Relaxed structures: Fm-3m NaH(100) on P21/c Ag2SiS3(001)

4 cells of NaH(100) on 1 of Ag2SiS3(001), with [01-1] along [100]; the film is strained by −1.8% and −2.1% in the plane and +0.8% along its normal. The learned potential PET-MAD placed the film on the substrate, for up to three pairs of terminations. DFT then relaxed up to 6 Å on each side of the interface, with the rest of the substrate held and the rest of the film rigid, and the same atoms of each slab alone.

The interface (16 Ag, 32 H, 32 Na, 24 S and 8 Si atoms), relaxed in r2SCAN+rVV10:
112
Lattice="6.5875 0 0 0 6.6115 0 0 0 53.76" pbc="T T F"
Ag 4.303 3.221 6.571
S 6.163 1.689 6.731
S 2.569 4.848 6.705
Ag 0.416 3.919 7.573
S 3.099 1.187 8.363
Si 5.276 1.073 8.529
Si 3.235 5.642 8.525
S 5.388 5.536 8.799
Ag 1.721 2.577 9.946
S 5.896 2.011 10.3
S 2.267 4.996 10.28
Ag 4.195 3.529 11.438
Ag 0.806 0.223 11.469
S 2.739 1.676 12.565
S 5.68 5.317 12.617
Ag 3.27 5.88 13.097
S 6.185 2.176 14.058
Si 1.756 2.28 14.317
Si 6.295 4.332 14.354
S 1.866 4.436 14.614
Ag 4.781 0.731 15.574
S 2.371 1.294 16.054
S 5.312 4.935 16.106
Ag 3.855 3.083 17.233
Ag 0.658 6.388 17.202
S 5.789 1.629 18.33
S 2.142 4.6 18.382
Ag 6.32 4.037 18.861
S 2.647 1.13 19.822
Si 4.806 1.026 20.081
Si 2.757 5.585 20.119
S 4.916 5.482 20.378
Ag 1.243 2.574 21.339
S 5.421 2.011 21.819
S 1.774 4.982 21.87
Ag 0.318 0.223 22.998
Ag 3.708 3.529 22.967
S 2.246 1.69 24.1
S 5.188 5.328 24.121
Ag 2.738 5.851 24.551
S 5.695 2.2 25.575
Si 1.262 2.285 25.861
Si 5.79 4.358 25.874
S 1.367 4.449 26.167
Ag 4.207 0.639 26.839
S 1.901 1.278 27.567
S 4.754 4.929 27.593
Ag 0.05 6.417 28.457
H 0.133 6.426 30.242
Na 1.863 4.694 30.334
Na 4.997 1.545 30.426
Na 1.828 1.551 30.416
Na 5.021 4.69 30.447
H 0.129 3.121 30.54
H 3.425 6.431 30.509
H 3.426 3.12 30.616
Na 0.136 3.126 32.849
Na 3.418 6.426 32.839
H 1.759 1.453 32.874
H 5.086 1.453 32.871
Na 3.417 3.125 32.891
H 1.762 4.793 32.868
H 5.087 4.793 32.876
Na 0.134 6.426 32.906
Na 1.776 1.47 35.283
Na 5.07 1.47 35.283
H 0.129 3.123 35.283
H 3.423 3.123 35.283
Na 1.776 4.776 35.283
Na 5.07 4.776 35.283
H 0.129 6.429 35.283
H 3.423 6.429 35.283
H 1.776 1.47 37.682
H 5.07 1.47 37.682
Na 0.129 3.123 37.682
Na 3.423 3.123 37.682
H 1.776 4.776 37.682
H 5.07 4.776 37.682
Na 0.129 6.429 37.682
Na 3.423 6.429 37.682
Na 1.776 1.47 40.08
Na 5.07 1.47 40.08
H 0.129 3.123 40.08
H 3.423 3.123 40.08
Na 1.776 4.776 40.08
Na 5.07 4.776 40.08
H 0.129 6.429 40.08
H 3.423 6.429 40.08
H 1.776 1.47 42.479
H 5.07 1.47 42.479
Na 0.129 3.123 42.479
Na 3.423 3.123 42.479
H 1.776 4.776 42.479
H 5.07 4.776 42.479
Na 0.129 6.429 42.479
Na 3.423 6.429 42.479
Na 1.786 1.476 44.868
Na 5.079 1.476 44.868
H 0.136 3.132 44.86
H 3.429 3.132 44.86
Na 1.786 4.782 44.868
Na 5.079 4.782 44.868
H 0.136 6.438 44.86
H 3.429 6.438 44.86
H 1.774 1.475 47.271
H 5.068 1.475 47.271
Na 0.132 3.123 47.255
Na 3.425 3.123 47.255
H 1.774 4.781 47.271
H 5.068 4.781 47.271
Na 0.132 6.429 47.255
Na 3.425 6.429 47.255

The strained slab of Fm-3m NaH(100) alone (32 H and 32 Na atoms), relaxed in r2SCAN+rVV10:
64
Lattice="6.5875 0 0 0 6.6115 0 0 0 30.24" pbc="T T F"
Na 1.779 1.465 6.744
H 0.13 3.124 6.739
H 3.422 3.125 6.737
Na 1.779 4.774 6.748
Na 5.075 4.777 6.747
H 0.128 6.432 6.737
H 3.421 6.431 6.735
Na 5.074 1.472 6.751
H 1.773 1.468 9.142
H 5.066 1.478 9.143
Na 0.13 3.115 9.136
Na 3.421 3.127 9.137
H 1.77 4.776 9.144
H 5.065 4.784 9.14
Na 0.124 6.426 9.138
Na 3.421 6.429 9.141
Na 1.773 1.47 11.517
Na 5.067 1.47 11.517
H 0.126 3.123 11.517
H 3.42 3.123 11.517
Na 1.773 4.776 11.517
Na 5.067 4.776 11.517
H 0.126 6.429 11.517
H 3.42 6.429 11.517
H 1.773 1.47 13.916
H 5.067 1.47 13.916
Na 0.126 3.123 13.916
Na 3.42 3.123 13.916
H 1.773 4.776 13.916
H 5.067 4.776 13.916
Na 0.126 6.429 13.916
Na 3.42 6.429 13.916
Na 1.773 1.47 16.314
Na 5.067 1.47 16.314
H 0.126 3.123 16.314
H 3.42 3.123 16.314
Na 1.773 4.776 16.314
Na 5.067 4.776 16.314
H 0.126 6.429 16.314
H 3.42 6.429 16.314
H 1.773 1.47 18.713
H 5.067 1.47 18.713
Na 0.126 3.123 18.713
Na 3.42 3.123 18.713
H 1.773 4.776 18.713
H 5.067 4.776 18.713
Na 0.126 6.429 18.713
Na 3.42 6.429 18.713
Na 1.782 1.477 21.102
Na 5.076 1.477 21.102
H 0.132 3.132 21.094
H 3.426 3.132 21.094
Na 1.782 4.782 21.102
Na 5.076 4.782 21.102
H 0.132 6.438 21.094
H 3.426 6.438 21.094
H 1.771 1.475 23.505
H 5.065 1.475 23.505
Na 0.129 3.123 23.489
Na 3.422 3.123 23.489
H 1.771 4.781 23.505
H 5.065 4.781 23.505
Na 0.129 6.429 23.489
Na 3.422 6.429 23.489

The interface (16 Ag, 32 H, 32 Na, 24 S and 8 Si atoms), relaxed in r2SCAN+rVV10:
112
Lattice="6.5875 0 0 0 6.6115 0 0 0 53.76" pbc="T T F"
Ag 1.052 6.537 6.574
S 6.018 1.668 6.65
S 2.569 4.672 6.794
Ag 0.326 3.821 7.581
S 3.085 1.165 8.356
Si 5.247 1.034 8.491
Si 3.2 5.605 8.561
S 5.347 5.491 8.803
Ag 1.731 2.574 9.946
S 5.893 2.005 10.24
S 2.252 4.991 10.335
Ag 4.195 3.529 11.433
Ag 0.806 0.223 11.464
S 2.739 1.676 12.56
S 5.68 5.317 12.612
Ag 3.27 5.88 13.092
S 6.185 2.176 14.052
Si 1.756 2.28 14.312
Si 6.295 4.332 14.349
S 1.866 4.436 14.608
Ag 4.781 0.731 15.569
S 2.371 1.294 16.049
S 5.312 4.935 16.101
Ag 3.855 3.083 17.228
Ag 0.658 6.388 17.197
S 5.789 1.629 18.324
S 2.142 4.6 18.376
Ag 6.32 4.037 18.856
S 2.647 1.13 19.817
Si 4.806 1.026 20.076
Si 2.757 5.585 20.113
S 4.916 5.482 20.373
Ag 1.243 2.574 21.333
S 5.421 2.011 21.813
S 1.774 4.982 21.865
Ag 0.318 0.223 22.992
Ag 3.708 3.529 22.961
S 2.264 1.682 24.084
S 5.2 5.315 24.123
Ag 2.75 5.845 24.541
S 5.718 2.189 25.571
Si 1.287 2.289 25.843
Si 5.801 4.345 25.879
S 1.382 4.447 26.16
Ag 4.197 0.651 26.825
S 1.874 1.236 27.548
S 4.82 4.97 27.604
Ag 3.383 3.07 28.459
H 3.434 3.129 30.244
Na 1.709 4.875 30.349
Na 1.704 1.429 30.441
Na 5.156 1.407 30.412
Na 5.163 4.839 30.42
H 0.14 3.136 30.539
H 3.435 6.443 30.509
H 0.14 6.444 30.615
Na 0.147 3.141 32.848
Na 3.437 6.439 32.838
H 1.809 1.5 32.875
H 5.068 1.499 32.869
Na 3.437 3.139 32.905
H 1.809 4.775 32.867
H 5.069 4.772 32.873
Na 0.147 6.438 32.889
Na 1.793 1.484 35.282
Na 5.086 1.484 35.282
H 0.146 3.136 35.282
H 3.439 3.136 35.282
Na 1.793 4.789 35.282
Na 5.086 4.789 35.282
H 0.146 6.442 35.282
H 3.439 6.442 35.282
H 1.793 1.484 37.68
H 5.086 1.484 37.68
Na 0.146 3.136 37.68
Na 3.439 3.136 37.68
H 1.793 4.789 37.68
H 5.086 4.789 37.68
Na 0.146 6.442 37.68
Na 3.439 6.442 37.68
Na 1.793 1.484 40.079
Na 5.086 1.484 40.079
H 0.146 3.136 40.079
H 3.439 3.136 40.079
Na 1.793 4.789 40.079
Na 5.086 4.789 40.079
H 0.146 6.442 40.079
H 3.439 6.442 40.079
H 1.793 1.484 42.477
H 5.086 1.484 42.477
Na 0.146 3.136 42.477
Na 3.439 3.136 42.477
H 1.793 4.789 42.477
H 5.086 4.789 42.477
Na 0.146 6.442 42.477
Na 3.439 6.442 42.477
Na 1.802 1.49 44.866
Na 5.096 1.49 44.866
H 0.152 3.145 44.858
H 3.446 3.145 44.858
Na 1.802 4.795 44.866
Na 5.096 4.795 44.866
H 0.152 6.451 44.858
H 3.446 6.451 44.858
H 1.791 1.488 47.27
H 5.084 1.488 47.27
Na 0.148 3.137 47.253
Na 3.442 3.137 47.253
H 1.791 4.794 47.27
H 5.084 4.794 47.27
Na 0.148 6.442 47.253
Na 3.442 6.442 47.253
